Relaxed structures: MnGeO3

In MnGeO3, every Mn atom was replaced by Fe, Co or Ni. Each began in the structure of MnGeO3, and the atoms and the lattice relaxed within its symmetry.

MnGeO3 (Cmcm), spin-polarized, not the ground state, relaxed in r2SCAN (VASP):
{"group": "Cmcm", "cell": {"a": 2.855, "b": 9.648, "c": 7.023}, "sites": [["Ge", "4a", 0, 0, 0], ["Mn", "4c", 0, 0.2592, 0.75], ["O", "4c", 0, 0.0753, 0.25], ["O", "8f", 0, 0.3723, 0.0546]]}

FeGeO3 (Cmcm), spin-polarized, unstable to distortion according to a learned potential, relaxed in PBEsol (VASP):
{"group": "Cmcm", "cell": {"a": 2.796, "b": 9.678, "c": 6.967}, "sites": [["Fe", "4c", 0, 0.2675, 0.75], ["Ge", "4a", 0, 0, 0], ["O", "4c", 0, 0.0768, 0.25], ["O", "8f", 0, 0.3697, 0.0533]]}

CoGeO3 (Cmcm), spin-polarized, not the ground state, unstable to distortion according to a learned potential, relaxed in PBEsol (VASP):
{"group": "Cmcm", "cell": {"a": 2.841, "b": 9.576, "c": 6.93}, "sites": [["Co", "4c", 0, 0.2765, 0.75], ["Ge", "4a", 0, 0, 0], ["O", "4c", 0, 0.0782, 0.25], ["O", "8f", 0, 0.3698, 0.0499]]}

NiGeO3 (Cmcm), spin-polarized, unstable to distortion according to a learned potential, relaxed in PBEsol (VASP):
{"group": "Cmcm", "cell": {"a": 2.833, "b": 9.478, "c": 7.055}, "sites": [["Ge", "4a", 0, 0, 0], ["Ni", "4c", 0, 0.2833, 0.75], ["O", "4c", 0, 0.0784, 0.25], ["O", "8f", 0, 0.37, 0.0508]]}

CoGeO3 (Cmcm), held on the lattice of MnGeO3, spin-polarized, relaxed in r2SCAN (VASP):
{"group": "Cmcm", "cell": {"a": 2.855, "b": 9.648, "c": 7.023}, "sites": [["Co", "4c", 0, 0.2757, 0.75], ["Ge", "4a", 0, 0, 0], ["O", "4c", 0, 0.077, 0.25], ["O", "8f", 0, 0.3721, 0.0505]]}

CoGeO3 (Cmcm), held on the lattice of MnGeO3, spin-polarized, relaxed in PBEsol (VASP):
{"group": "Cmcm", "cell": {"a": 2.856, "b": 9.622, "c": 7.024}, "sites": [["Co", "4c", 0, 0.2793, 0.75], ["Ge", "4a", 0, 0, 0], ["O", "4c", 0, 0.077, 0.25], ["O", "8f", 0, 0.3704, 0.0479]]}
